Relaxed surfaces of CsCd2F5O2H4 (Immm)

Miller indices refer to the conventional cell with roughly a = 4.3 Å, b = 4.6 Å, c = 17.1 Å. A slab's termination, or an adsorbate's site, needn't be the most stable one. Unless it was free, the lattice is the bulk crystal's, which may come from another functional.

A (010) slab (10 Cd, 5 Cs, 25 F, 20 H and 10 O atoms), relaxed in r2SCAN+rVV10:
70
Lattice="4.3296 0 0 0 17.0713 0 0 0 25.5446" pbc="T T F"
O 0 4.426 7.847
O 0 12.646 7.847
H 0.8 4.982 8.001
H 3.53 4.982 8.001
H 0.8 12.089 8.001
H 3.53 12.089 8.001
F 2.165 2.158 8.116
F 2.165 14.914 8.116
Cd 0 2.213 8.22
Cd 0 14.858 8.22
F 0 0 8.317
F 2.165 6.033 8.25
Cs 0 8.536 8.275
F 2.165 11.038 8.25
F 2.165 8.536 10.395
Cs 2.165 0 10.471
F 0 2.37 10.472
H 1.378 3.458 10.535
H 2.952 3.458 10.535
Cd 2.165 6.264 10.459
F 0 6.518 10.476
F 0 10.554 10.476
Cd 2.165 10.807 10.459
H 1.378 13.613 10.535
H 2.952 13.613 10.535
F 0 14.702 10.472
O 2.165 4.019 10.658
O 2.165 13.052 10.658
F 0 0 12.772
F 2.165 1.94 12.772
Cd 0 2.239 12.772
O 0 4.472 12.772
H 0.794 5.041 12.772
H 3.536 5.041 12.772
F 2.165 6.187 12.772
Cs 0 8.536 12.772
F 2.165 10.884 12.772
H 0.794 12.03 12.772
H 3.536 12.03 12.772
O 0 12.6 12.772
Cd 0 14.833 12.772
F 2.165 15.131 12.772
O 2.165 4.019 14.887
O 2.165 13.052 14.887
H 1.378 3.458 15.01
H 2.952 3.458 15.01
H 1.378 13.613 15.01
H 2.952 13.613 15.01
Cs 2.165 0 15.073
F 0 2.37 15.072
Cd 2.165 6.264 15.086
F 0 6.518 15.068
F 2.165 8.536 15.15
F 0 10.554 15.068
Cd 2.165 10.807 15.086
F 0 14.702 15.072
F 0 0 17.227
Cd 0 2.213 17.325
F 2.165 6.033 17.294
Cs 0 8.536 17.27
F 2.165 11.038 17.294
Cd 0 14.858 17.325
F 2.165 2.158 17.429
F 2.165 14.914 17.429
H 0.8 4.982 17.544
H 3.53 4.982 17.544
H 0.8 12.089 17.544
H 3.53 12.089 17.544
O 0 4.426 17.697
O 0 12.646 17.697

A (011) slab (12 Cd, 6 Cs, 30 F, 24 H and 12 O atoms), relaxed in r2SCAN+rVV10:
84
Lattice="8.6592 0 0 2.1648 8.8378 0 0 0 29.657" pbc="T T F"
Cs 8.662 7.965 8.281
O 8.646 4.161 8.836
O 4.346 4.262 8.892
H 7.845 4.743 8.895
H 9.455 4.731 8.908
H 3.537 4.826 8.893
H 5.143 4.84 8.877
F 2.069 5.765 8.925
F 6.598 5.829 8.87
F 6.491 1.93 9.44
F 2.181 2.155 9.853
Cd 8.646 2.239 9.9
Cd 4.361 2.274 9.894
F 8.575 0.094 10.35
F 4.419 0.11 10.36
Cd 2.193 6.702 10.903
Cd 6.464 6.701 10.882
F 8.656 6.865 10.961
F 4.332 6.84 11.134
O 6.497 4.472 11.476
H 1.386 4.022 11.826
H 2.95 4.01 11.814
H 5.719 4.011 11.841
H 7.285 4.023 11.831
O 2.173 4.597 11.802
F 4.333 2.926 12.04
F 8.667 2.913 12.038
Cs 2.169 0.603 12.591
Cs 6.495 0.6 12.606
F 6.505 7.144 13.162
F 2.146 7.202 13.163
H 3.547 6.011 13.438
H 9.442 6.035 13.443
H 5.117 6.046 13.478
H 7.865 6.058 13.474
O 8.652 5.527 13.705
O 4.333 5.552 13.786
F 6.491 3.134 14.218
Cd 4.323 3.37 14.321
Cd 8.665 3.371 14.322
F 2.167 3.082 14.356
F 4.33 1.188 14.828
F 8.659 1.188 14.828
Cd 2.159 7.843 15.335
Cd 6.501 7.844 15.336
F 8.657 8.131 15.301
F 4.333 8.08 15.439
O 6.491 5.662 15.871
O 2.172 5.687 15.952
H 1.381 5.179 16.214
H 2.959 5.156 16.183
H 5.707 5.168 16.179
H 7.277 5.203 16.219
F 8.678 4.011 16.494
F 4.319 4.069 16.495
Cs 2.165 1.776 17.051
Cs 6.491 1.773 17.066
F 2.157 8.301 17.619
F 6.491 8.287 17.617
H 3.539 7.19 17.826
H 5.105 7.202 17.816
H 7.874 7.204 17.843
H 9.438 7.192 17.831
O 8.651 6.617 17.855
O 4.327 6.742 18.181
F 6.492 4.373 18.523
F 2.168 4.349 18.696
Cd 4.36 4.512 18.775
Cd 8.631 4.512 18.754
F 4.24 2.266 19.297
F 8.744 2.282 19.307
Cd 4.299 0.102 19.763
Cd 8.672 0.137 19.757
F 6.478 0.22 19.804
F 2.168 0.446 20.217
F 8.755 5.449 20.732
H 10.028 6.482 20.749
F 4.226 5.385 20.787
H 5.681 6.374 20.78
H 7.287 6.388 20.764
H 2.979 6.471 20.762
O 6.478 6.951 20.765
O 2.178 7.052 20.821
Cs 2.162 3.248 21.376

A (114) slab (10 Cd, 5 Cs, 25 F, 20 H and 10 O atoms), relaxed in r2SCAN+rVV10 with the first 18 atoms held:
70
Lattice="6.3042 0 0 2.7948 10.6053 0 0 0 28.9199" pbc="T T F"
H 2.788 1.856 12.854
Cd 6.483 3.2 13.131
Cd 3.152 8.672 13.256
H 6.847 10.016 13.533
F 1.844 2.162 14.321
O 6.304 10.135 14.335
F 7.97 7.564 14.394
H 0.9 0.67 14.462
F 4.996 2.441 14.526
Cs 3.331 5.002 14.46
F 6.483 5.002 14.46
H 5.761 9.334 14.458
F 4.817 7.843 14.599
O 3.152 10.475 14.585
H 8.913 10.593 15.387
Cd 3.509 1.333 15.664
Cd 6.483 6.804 15.789
H 3.874 8.149 16.066
H 3.567 3.527 8.258
O 6.364 4.263 8.69
H 5.618 4.924 8.883
H 7.147 4.86 8.91
H 2.862 2.502 9.237
O 3.575 3.208 9.167
Cs 3.042 8.601 9.164
F 4.697 5.981 9.34
F 5.037 0.687 9.391
F 1.73 5.964 9.377
F 1.79 1.468 9.55
F 6.019 8.828 9.537
Cd 6.092 2.476 9.834
Cd 3.301 0.027 10.571
Cd 3.241 5.057 10.602
F 4.931 3.816 11.61
Cs 6.373 6.908 11.652
H 0.793 0.626 11.79
F 4.384 9.876 11.847
O 6.359 1.297 11.858
H 3.845 2.543 11.928
F 1.702 4.084 11.851
F 3.317 6.851 11.994
H 5.601 0.701 12.074
O 3.414 1.688 12.121
F 7.699 9.71 12.127
F 5.266 0.295 16.793
O 3.248 8.316 16.799
H 7.364 9.303 16.846
F 3.345 3.153 16.925
H 2.816 7.461 16.992
F 2.277 0.128 17.073
F 4.96 5.92 17.069
O 6.607 8.708 17.062
H 5.869 9.378 17.13
Cs 6.592 3.096 17.268
F 1.731 6.188 17.31
Cd 3.42 4.947 18.318
Cd 3.361 9.977 18.349
Cd 6.873 7.528 19.086
F 0.642 1.176 19.383
F 4.871 8.536 19.37
F 4.931 4.041 19.542
F 7.929 9.317 19.529
F 1.965 4.023 19.58
H 3.8 7.503 19.683
Cs 3.62 1.404 19.756
O 3.087 6.796 19.753
H 5.819 5.144 20.01
H 7.348 5.081 20.037
O 6.602 5.741 20.23
H 3.095 6.477 20.662

A (101) slab (12 Cd, 6 Cs, 30 F, 24 H and 12 O atoms), relaxed in r2SCAN+rVV10:
84
Lattice="9.0991 0 0 2.3077 8.8694 0 0 0 28.9702" pbc="T T F"
Cs 1.43 1.915 8.188
O 5.197 1.01 8.645
H 4.772 1.915 8.74
H 4.46 0.358 8.754
F 3.888 3.195 8.802
F 5.423 8.279 8.84
H 6.034 6.701 8.88
O 6.153 5.736 9.063
F 7.521 2.808 9.744
H 5.413 5.541 9.669
Cd 6.968 0.554 9.827
Cd 8.098 5.024 9.872
F 8.602 7.248 9.863
F 9.095 0.075 9.994
F 10.16 4.329 9.963
Cd 3.224 3.846 10.732
H 6.113 3.133 10.775
F 3.977 6.025 10.837
Cd 4.4 8.279 10.78
H 7.258 7.612 10.9
F 2.569 1.641 10.974
O 5.404 3.45 11.367
O 6.52 7.858 11.492
F 6.731 0.677 11.956
F 7.883 5.095 12.003
H 5.697 3.291 12.283
Cs 10.338 6.797 12.343
H 3.503 1.413 12.448
Cs 9.151 2.363 12.406
H 4.71 5.833 12.447
H 6.811 7.691 12.407
F 2.499 4.142 12.764
F 3.635 8.481 12.812
O 3.881 1.413 13.352
O 5.043 5.815 13.367
Cd 5.95 0.823 13.99
H 3.143 1.565 13.973
F 6.405 3.072 13.953
Cd 7.103 5.248 14.036
H 4.294 5.994 13.968
F 7.574 7.501 13.99
F 8.069 0.268 14.485
F 9.223 4.703 14.485
Cd 2.244 4.158 14.934
F 1.772 1.904 14.981
H 5.053 3.411 15.002
F 2.941 6.334 15.017
H 6.204 7.841 14.997
Cd 3.397 8.582 14.98
O 4.304 3.59 15.603
O 5.466 7.993 15.618
F 5.712 0.924 16.158
F 6.847 5.263 16.206
H 4.636 3.572 16.523
H 5.844 7.992 16.522
H 2.536 1.715 16.563
Cs 8.108 2.608 16.627
Cs 9.295 7.042 16.565
H 3.65 6.115 16.687
F 1.464 4.31 16.967
F 2.616 8.728 17.014
O 2.827 1.547 17.478
O 3.943 5.956 17.603
F 6.777 7.764 17.997
H 2.089 1.794 18.07
F 5.37 3.38 18.133
Cd 4.946 1.127 18.19
Cd 6.123 5.56 18.238
H 3.234 6.272 18.196
F 7.043 0.461 18.977
F 8.286 5.076 19.007
F 0.744 2.157 19.107
Cd 1.248 4.381 19.099
Cd 2.378 8.852 19.144
F 1.826 6.597 19.226
H 3.934 3.865 19.302
O 3.193 3.669 19.907
F 3.924 1.126 20.13
H 3.313 2.704 20.09
H 2.579 0.178 20.216
F 5.459 6.21 20.169
H 4.575 7.491 20.23
O 4.149 8.395 20.326
Cs 7.917 7.49 20.782
